Relaxed structures: Fd-3m MgAl2O4(110) on P42/mnm MnF2(100)

1 cell of MgAl2O4(110) on 3 of MnF2(100), with [1-10] along [01-1]; the film is strained by +3.9% and −0.1% in the plane and −0.8% along its normal. The learned potential PET-MAD placed the film on the substrate, for up to three pairs of terminations. DFT then relaxed up to 6 Å on each side of the interface, with the rest of the substrate held and the rest of the film rigid, and the same atoms of each slab alone.

The strained slab of Fd-3m MgAl2O4(110) alone (28 Al, 14 Mg and 56 O atoms), relaxed in r2SCAN+rVV10:
98
Lattice="3.2897 4.8354 0 -6.5793 4.8354 0 0 0 33.6" pbc="T T F"
O -0.609 4.692 6.935
O -2.906 7.263 7.14
Al -1.469 6.159 7.263
Mg 0.985 4.344 8.109
Mg -2.023 3.44 8.188
O -0.633 7.461 8.2
O 2.848 4.936 8.341
O 1.141 2.427 8.425
Al -2.373 8.59 8.41
Al -3.889 6.432 8.537
O -2.394 5.312 8.583
O -4.784 5.051 9.434
Al 0.167 1.384 9.565
O -2.866 7.427 9.74
O -1.316 2.567 9.809
O 0.144 5.108 9.851
Al -1.386 6.212 9.88
O -0.566 0.452 11.123
Al -0.533 3.804 11.14
Mg -3.868 4.397 11.098
Al 1.099 6.247 11.125
O 0.893 2.551 11.159
O -2.035 5.087 11.211
O -0.538 7.242 11.155
Mg -3.921 8.164 11.202
O -1.288 2.558 12.407
O 0.175 5.108 12.408
Al 0.266 1.415 12.555
Al -1.379 6.25 12.554
O -4.759 5.106 12.702
O -2.933 7.393 12.702
O 1.094 2.402 13.969
Mg -2.205 3.271 13.97
Mg 1.093 4.393 13.969
O 2.911 5.101 13.968
O -2.207 5.263 13.969
Al -3.847 6.25 13.969
O -0.733 7.399 13.969
Al -2.202 8.667 13.969
O -4.759 5.108 15.236
O -2.933 7.394 15.236
Al 0.266 1.415 15.383
Al -1.379 6.251 15.384
O -1.288 2.557 15.531
O 0.176 5.106 15.53
O -0.562 0.428 16.798
O 0.912 2.564 16.798
Al -0.557 3.832 16.798
Mg -3.842 4.393 16.797
O -2.024 5.101 16.797
Al 1.087 6.25 16.798
O -0.55 7.238 16.797
Mg -3.85 8.107 16.798
O -1.288 2.558 18.065
O 0.175 5.108 18.065
Al 0.266 1.415 18.212
Al -1.379 6.25 18.212
O -4.759 5.106 18.359
O -2.933 7.393 18.36
O 1.094 2.402 19.626
Mg -2.205 3.271 19.627
Mg 1.093 4.393 19.626
O 2.911 5.101 19.625
O -2.207 5.263 19.627
Al -3.847 6.25 19.627
O -0.733 7.399 19.627
Al -2.202 8.667 19.627
O -4.759 5.108 20.894
O -2.933 7.394 20.893
Al 0.266 1.415 21.041
Al -1.379 6.251 21.041
O -1.288 2.557 21.189
O 0.176 5.106 21.188
O 0.894 2.555 22.427
O -2.04 5.08 22.374
O -0.539 7.24 22.439
Mg -3.918 8.162 22.399
O -0.563 0.45 22.469
Al -0.532 3.799 22.453
Mg -3.875 4.395 22.497
Al 1.102 6.248 22.472
O 0.14 5.114 23.742
Al -1.397 6.199 23.697
O -1.312 2.562 23.787
O -2.854 7.425 23.855
Al 0.166 1.378 24.031
O -4.781 5.05 24.162
O -2.387 5.311 25.012
Al -3.885 6.428 25.056
O 1.143 2.429 25.16
Al -2.357 8.585 25.19
O 2.856 4.931 25.26
Mg -2.018 3.441 25.407
O -0.624 7.487 25.439
Mg 0.988 4.346 25.475
Al -1.461 6.165 26.332
O -2.91 7.258 26.453
O -0.604 4.69 26.653
